Relaxed surfaces of ScZr5Mg6N12 (P2/c)

Miller indices refer to the conventional cell with roughly a = 6.3 Å, b = 6.3 Å, c = 14.1 Å, beta = 103.0°. A slab's termination, or an adsorbate's site, needn't be the most stable one. Unless it was free, the lattice is the bulk crystal's, which may come from another functional.

A (001) slab (12 Mg, 24 N, 2 Sc and 10 Zr atoms), relaxed in r2SCAN:
48
Lattice="6.2988 0 0 0 6.2997 0 0 0 26.6229" pbc="T T F"
N 0.788 0.787 7.536
N 3.937 3.936 7.536
Zr 2.374 2.35 7.628
Zr 5.5 5.523 7.625
N 3.937 0.787 7.658
Mg 5.507 2.357 7.694
N 0.787 3.936 7.667
Mg 2.366 5.515 7.694
N 2.353 2.37 9.705
N 5.521 5.502 9.701
Mg 0.787 0.786 9.85
Mg 3.937 3.936 9.85
Sc 3.938 0.785 9.877
Zr 0.786 3.937 9.885
N 5.522 2.371 9.971
N 2.352 5.501 9.97
N 3.938 0.784 12.089
Zr 5.494 2.342 12.138
N 0.786 3.936 12.084
Zr 2.381 5.528 12.138
N 0.788 0.785 12.24
Mg 2.366 2.357 12.181
N 3.937 3.935 12.24
Mg 5.508 5.513 12.197
Mg 3.933 0.788 14.442
N 5.511 2.359 14.383
Mg 0.79 3.931 14.426
N 2.362 5.509 14.383
Zr 0.805 0.803 14.484
N 2.361 2.361 14.534
Zr 3.918 3.916 14.484
N 5.512 5.508 14.539
N 0.777 0.774 16.652
Sc 2.361 2.36 16.745
N 3.947 3.944 16.653
Zr 5.512 5.507 16.738
Mg 5.511 2.359 16.773
Mg 2.362 5.508 16.773
N 3.945 0.775 16.918
N 0.778 3.942 16.922
Mg 0.791 0.787 18.929
Mg 3.933 3.929 18.929
Zr 3.925 0.795 18.995
N 2.362 2.358 18.965
Zr 0.798 3.922 18.998
N 5.511 5.508 18.956
N 5.511 2.358 19.087
N 2.362 5.508 19.087

A (001) slab with F added as an adsorbate (1 F, 12 Mg, 24 N, 2 Sc and 10 Zr atoms), relaxed in r2SCAN with the first 24 atoms held:
49
Lattice="6.2988 0 0 0 6.2997 0 0 0 26.6229" pbc="T T F"
N 0.788 0.787 6.286
N 3.937 3.936 6.286
N 3.937 0.787 6.408
Zr 2.374 2.35 6.378
Mg 5.507 2.357 6.444
N 0.787 3.936 6.417
Mg 2.366 5.515 6.444
Zr 5.5 5.523 6.375
N 2.353 2.37 8.455
N 5.521 5.502 8.451
Mg 0.787 0.786 8.6
Sc 3.938 0.785 8.627
Zr 0.786 3.937 8.635
Mg 3.937 3.936 8.6
N 5.522 2.371 8.721
N 2.352 5.501 8.72
N 3.938 0.784 10.839
N 0.786 3.936 10.834
Zr 5.494 2.342 10.888
Mg 2.366 2.357 10.931
Zr 2.381 5.528 10.888
Mg 5.508 5.513 10.947
N 0.788 0.785 10.99
N 3.937 3.935 10.99
N 5.509 2.358 13.122
N 2.365 5.513 13.122
Zr 0.804 0.802 13.234
Mg 3.936 0.787 13.245
Mg 0.79 3.932 13.222
Zr 3.92 3.919 13.234
N 2.362 2.36 13.274
N 5.509 5.513 13.277
N 0.778 0.776 15.399
N 3.946 3.945 15.399
Sc 2.324 2.398 15.513
Mg 5.525 2.365 15.545
Mg 2.357 5.497 15.544
Zr 5.566 5.456 15.51
N 3.945 0.778 15.645
N 0.777 3.946 15.587
Mg 0.792 0.792 17.689
Zr 3.924 0.798 17.731
N 2.359 2.364 17.689
Mg 3.93 3.931 17.688
N 5.507 5.515 17.686
N 5.498 2.349 17.771
N 2.375 5.524 17.77
Zr 0.799 3.922 18.028
F 0.772 3.955 19.967
